Relaxed structures from a DFT study of Cp adsorbed on Ru/Si-terminated CsCl-type RuSi(110)

They can include metastable forms and reference structures, such as a clean host or a free molecule. Learned potentials proposed many of the starting structures, and made any amorphous part.

A slab (C5H5Ru32Si32), relaxed in rev-vdW-DF2 with the first 32 atoms held:
74
Lattice="10.1525 0 0 -3.3842 9.5719 0 0 0 22.5" pbc="T T F"
Ru 0.846 1.196 6
Si 3.384 1.196 6
Ru 5.922 1.196 6
Si 8.46 1.196 6
Si 0 3.59 6
Ru 2.538 3.59 6
Si 5.076 3.59 6
Ru 7.614 3.59 6
Ru -0.846 5.982 6
Si 1.692 5.982 6
Ru 4.23 5.982 6
Si 6.768 5.982 6
Si -1.692 8.375 6
Ru 0.846 8.375 6
Si 3.384 8.375 6
Ru 5.922 8.375 6
Si 0 0 8.072
Ru 2.538 0 8.072
Si 5.076 0 8.072
Ru 7.614 0 8.072
Ru -0.846 2.393 8.072
Si 1.692 2.393 8.072
Ru 4.23 2.393 8.072
Si 6.768 2.393 8.072
Si -1.692 4.786 8.072
Ru 0.846 4.786 8.072
Si 3.384 4.786 8.072
Ru 5.922 4.786 8.072
Ru -2.538 7.179 8.072
Si 0 7.179 8.072
Ru 2.538 7.179 8.072
Si 5.076 7.179 8.072
Ru 0.872 1.183 10.109
Ru 5.923 1.195 10.083
Ru 2.548 3.581 10.081
Ru 7.616 3.59 10.083
Ru -0.877 6.005 10.117
Ru 4.241 5.976 10.081
Ru 0.815 8.398 10.117
Ru 5.944 8.356 10.109
Si 3.386 1.202 10.198
Si 8.445 1.207 10.18
Si -0.004 3.591 10.166
Si 5.08 3.586 10.161
Si 1.693 5.981 10.181
Si 6.764 5.979 10.198
Si 3.381 8.379 10.166
Si -1.681 8.367 10.253
Si 10.079 0.052 12.142
Ru -0.847 2.414 12.121
Ru 4.257 2.404 12.118
Ru 0.849 4.755 12.101
Ru 5.92 4.756 12.118
Ru 2.569 7.186 12.101
Ru 4.21 9.566 12.121
Si -1.686 4.802 12.213
Si 1.679 9.561 12.213
Ru 2.491 0.008 12.27
Si 1.705 2.405 12.267
Si 6.785 2.381 12.277
Si 3.375 4.792 12.254
Si 5.069 7.162 12.267
Ru 7.591 7.22 12.27
Si 0.101 7.108 12.525
C -1.73 6.949 14.444
C -0.292 7.385 14.426
C -2.567 8.088 14.438
C -0.362 8.886 14.444
C -1.714 9.294 14.438
H 1.311 0.695 14.771
H -2.038 5.968 14.803
H 6.549 8.102 14.771
H 0.46 9.502 14.803
H 0.387 6.904 15.139

A slab (C5H5Ru32Si32), relaxed in rev-vdW-DF2 with the first 32 atoms held:
74
Lattice="10.1525 0 0 -3.3842 9.5719 0 0 0 22.5" pbc="T T F"
Ru 0.846 1.196 6
Si 3.384 1.196 6
Ru 5.922 1.196 6
Si 8.46 1.196 6
Si 0 3.59 6
Ru 2.538 3.59 6
Si 5.076 3.59 6
Ru 7.614 3.59 6
Ru -0.846 5.982 6
Si 1.692 5.982 6
Ru 4.23 5.982 6
Si 6.768 5.982 6
Si -1.692 8.375 6
Ru 0.846 8.375 6
Si 3.384 8.375 6
Ru 5.922 8.375 6
Si 0 0 8.072
Ru 2.538 0 8.072
Si 5.076 0 8.072
Ru 7.614 0 8.072
Ru -0.846 2.393 8.072
Si 1.692 2.393 8.072
Ru 4.23 2.393 8.072
Si 6.768 2.393 8.072
Si -1.692 4.786 8.072
Ru 0.846 4.786 8.072
Si 3.384 4.786 8.072
Ru 5.922 4.786 8.072
Ru -2.538 7.179 8.072
Si 0 7.179 8.072
Ru 2.538 7.179 8.072
Si 5.076 7.179 8.072
Ru 0.847 1.192 10.088
Ru 5.924 1.197 10.087
Ru 2.543 3.589 10.087
Ru 7.584 3.606 10.115
Ru -0.874 6.001 10.113
Ru 4.256 5.96 10.113
Ru 0.841 8.374 10.087
Ru 5.952 8.358 10.113
Si 3.384 1.195 10.168
Si 8.461 1.196 10.176
Si 0.007 3.584 10.182
Si 5.067 3.577 10.194
Si 1.691 5.983 10.174
Si 6.767 5.978 10.231
Si -1.684 8.387 10.195
Si 3.375 8.383 10.182
Ru 2.546 0.012 12.124
Ru 7.615 0.019 12.126
Ru 4.222 2.376 12.121
Ru 9.306 2.378 12.119
Ru 0.865 4.794 12.117
Ru 2.52 7.173 12.121
Si -1.645 4.76 12.212
Ru 5.934 4.818 12.246
Ru 7.585 7.149 12.243
Si 5.017 7.222 12.169
Si 0.006 0.004 12.268
Si 1.682 2.403 12.275
Si 6.768 2.403 12.257
Si 3.383 4.78 12.265
Si -0.011 7.18 12.259
Si 1.704 9.561 12.274
C 6.129 5.591 14.448
C 7.146 6.674 14.466
H 5.08 5.793 14.675
H 6.867 7.686 14.773
C 6.785 4.402 14.88
C -1.799 6.059 14.954
H 6.288 3.452 15.068
H -0.865 6.591 15.13
C 8.144 4.695 15.161
H -1.254 3.972 15.468

A slab (C5H5Ru32Si32), relaxed in rev-vdW-DF2 with the first 32 atoms held:
74
Lattice="10.1525 0 0 -3.3842 9.5719 0 0 0 22.5" pbc="T T F"
Ru 0.846 1.196 6
Si 3.384 1.196 6
Ru 5.922 1.196 6
Si 8.46 1.196 6
Si 0 3.59 6
Ru 2.538 3.59 6
Si 5.076 3.59 6
Ru 7.614 3.59 6
Ru -0.846 5.982 6
Si 1.692 5.982 6
Ru 4.23 5.982 6
Si 6.768 5.982 6
Si -1.692 8.375 6
Ru 0.846 8.375 6
Si 3.384 8.375 6
Ru 5.922 8.375 6
Si 0 0 8.072
Ru 2.538 0 8.072
Si 5.076 0 8.072
Ru 7.614 0 8.072
Ru -0.846 2.393 8.072
Si 1.692 2.393 8.072
Ru 4.23 2.393 8.072
Si 6.768 2.393 8.072
Si -1.692 4.786 8.072
Ru 0.846 4.786 8.072
Si 3.384 4.786 8.072
Ru 5.922 4.786 8.072
Ru -2.538 7.179 8.072
Si 0 7.179 8.072
Ru 2.538 7.179 8.072
Si 5.076 7.179 8.072
Ru 0.813 1.217 10.119
Ru 5.929 1.197 10.087
Ru 2.511 3.607 10.11
Ru 7.644 3.565 10.117
Ru -0.818 5.968 10.111
Ru 4.225 5.983 10.085
Ru 0.847 8.373 10.085
Ru 5.927 8.376 10.089
Si 3.392 1.192 10.182
Si 8.453 1.188 10.199
Si 0 3.585 10.237
Si 5.073 3.592 10.171
Si 1.702 5.996 10.192
Si 6.759 5.993 10.182
Si -1.69 8.374 10.176
Si 3.385 8.376 10.167
Ru 4.25 2.405 12.114
Ru 5.901 4.778 12.118
Ru -2.534 7.197 12.129
Ru 2.546 7.194 12.121
Ru -0.847 9.556 12.118
Ru 4.222 9.552 12.12
Si 1.745 2.37 12.226
Ru 0.828 4.768 12.236
Si 8.399 4.829 12.157
Si 0 0.004 12.25
Si 5.066 0.013 12.272
Ru -0.834 2.413 12.268
Si 6.767 2.387 12.273
Si 3.373 4.79 12.264
Si 0.008 7.183 12.276
Si 5.087 7.165 12.27
C -0.682 3.48 14.405
C 0.547 4.295 14.461
H 8.485 3.9 14.611
C -0.334 2.127 14.669
H 9.105 1.346 14.927
C 1.586 3.375 14.904
H 0.504 5.314 14.856
C 1.076 2.096 14.999
H 2.623 3.658 15.082
H 1.639 1.198 15.249
